Relaxed crystal structures

Ti4GaC2 (Cmcm), relaxed in r2SCAN:
{"group": "Cmcm", "cell": {"a": 3.151, "b": 10.484, "c": 11.01}, "sites": [["Ti", "4a", 0, 0, 0], ["Ti", "4c", 0, 0.4163, 0.25], ["Ti", "8f", 0, 0.259, 0.6043], ["Ga", "4c", 0, 0.1106, 0.25], ["C", "8f", 0, 0.3652, 0.0593]]}

Ti4GaC2 (P63/mmc), relaxed in r2SCAN:
{"group": "P6_3/mmc", "cell": {"a": 3.073, "c": 22.994}, "sites": [["Ti", "4f", "1/3", "2/3", 0.0552], ["Ti", "4e", 0, 0, 0.1542], ["Ga", "2c", "1/3", "2/3", 0.25], ["C", "4f", "2/3", "1/3", 0.1051]]}

Zr3GaC (Cmcm), relaxed in r2SCAN:
{"group": "Cmcm", "cell": {"a": 3.424, "b": 11.528, "c": 9.026}, "sites": [["Zr", "4c", 0, 0.0501, 0.25], ["Zr", "8f", 0, 0.3718, 0.0472], ["Ga", "4c", 0, 0.7479, 0.25], ["C", "4a", 0, 0, 0]]}

V4GaGeC2 (P-6m2), relaxed in r2SCAN:
{"group": "P-6m2", "cell": {"a": 2.958, "c": 12.408}, "sites": [["V", "2g", 0, 0, 0.3417], ["V", "2h", "1/3", "2/3", 0.1673], ["Ga", "1a", 0, 0, 0], ["Ge", "1d", "1/3", "2/3", 0.5], ["C", "2i", "2/3", "1/3", 0.2535]]}

Hf5Ga2C3 (R-3m), relaxed in r2SCAN:
{"group": "R-3m", "cell": {"a": 3.287, "c": 49.672}, "sites": [["Hf", "3a", 0, 0, 0], ["Hf", "6c", 0, 0, 0.1918], ["Hf", "6c", 0, 0, 0.2819], ["Ga", "6c", 0, 0, 0.0967], ["C", "3b", 0, 0, 0.5], ["C", "6c", 0, 0, 0.3613]]}
